Relaxed structures from a DFT study of the gas-phase silylation Ru(EtCp)2 + SiH4 → Ru(EtCp)(SiH3) + EtCpH; EtCpH: 1-ethylcyclopentadiene

They can include metastable forms and fragments. Learned potentials proposed many of the starting structures.

A free molecule (7 C, 12 H, 1 Ru and 1 Si atoms, singlet), relaxed in ωB97X-D3(BJ):
21
pbc="F F F"
Ru 1.338 0.696 -0.161
C -1.29 -1.954 0.356
H -1.769 -2.761 0.932
H -1.827 -1.868 -0.601
H -0.256 -2.258 0.137
C -1.322 -0.644 1.138
H -0.827 -0.773 2.114
H -2.37 -0.37 1.355
C -0.686 0.526 0.437
C -0.172 1.701 1.082
H -0.138 1.879 2.156
C 0.26 2.598 0.054
H 0.752 3.558 0.22
C -0.015 2.033 -1.222
H 0.182 2.493 -2.188
C -0.583 0.729 -0.991
H -0.931 0.041 -1.759
Si 2.336 -1.059 -1.121
H 3.787 -1.427 -0.96
H 1.81 -0.793 0.603
H 1.72 -2.348 -1.581

The products' complex (14 C, 22 H, 1 Ru and 1 Si atoms, singlet), relaxed in ωB97X-D3(BJ):
38
pbc="F F F"
Ru 0.161 -0.032 0.124
C -0.973 -3.14 1.99
H -1.139 -4.202 2.231
H -1.53 -2.543 2.73
H -1.405 -2.944 0.997
C 0.517 -2.808 2.003
H 1.037 -3.404 1.236
H 0.954 -3.106 2.973
C 0.848 -1.358 1.773
C 1.961 -0.877 1.025
H 2.691 -1.507 0.52
C 2.012 0.565 1.128
H 2.772 1.211 0.692
C 0.924 0.967 1.946
H 0.673 1.992 2.218
C 0.2 -0.207 2.328
H -0.699 -0.221 2.944
C 0.118 3.537 -0.836
H 0.412 4.5 -1.282
H 1.01 3.08 -0.38
H -0.6 3.752 -0.028
C -0.472 2.602 -1.887
H 0.263 2.44 -2.691
H -1.349 3.076 -2.368
C -0.899 1.26 -1.353
C -1.306 0.105 -2.271
H -2.292 0.274 -2.751
C -1.346 -0.953 -1.175
H -1.439 -2.022 -1.374
C -1.924 -0.324 -0.029
H -2.443 -0.803 0.801
C -1.63 1.078 -0.139
H -1.88 1.841 0.598
Si 1.539 -0.357 -1.792
H 1.349 -1.677 -2.475
H 1.467 0.645 -2.897
H 3 -0.339 -1.456
H -0.584 -0.099 -3.072

An intermediate (14 C, 22 H, 1 Ru and 1 Si atoms, singlet), relaxed in ωB97X-D3(BJ):
38
pbc="F F F"
Ru 0.085 -0.558 0.579
C -3.425 -0.711 2.155
H -4.24 -0.255 2.738
H -2.523 -0.742 2.785
H -3.719 -1.749 1.933
C -3.167 0.083 0.878
H -4.085 0.1 0.264
H -2.942 1.133 1.124
C -2.048 -0.454 0.023
C -1.394 0.27 -1.042
H -1.542 1.327 -1.259
C -0.499 -0.586 -1.698
H 0.166 -0.314 -2.516
C -0.557 -1.87 -1.052
H -0.015 -2.766 -1.355
C -1.57 -1.801 -0.041
H -1.887 -2.625 0.595
C 1.906 2.379 -2.982
H 2.037 3.382 -2.545
H 2.385 2.379 -3.973
H 0.825 2.219 -3.127
C 2.507 1.306 -2.079
H 2.407 0.311 -2.55
H 3.597 1.466 -1.984
C 1.91 1.248 -0.703
C 2.193 0.159 0.268
H 3.01 -0.555 0.146
C 1.643 0.551 1.526
H 1.906 0.165 2.509
C 0.669 1.54 1.216
H 0.063 2.06 1.959
C 0.996 2.076 -0.125
H 0.5 2.929 -0.588
Si 1.074 -2.441 1.542
H -0.275 -0.848 2.086
H 0.093 -3.488 1.961
H 1.923 -2.172 2.742
H 1.992 -3.148 0.589
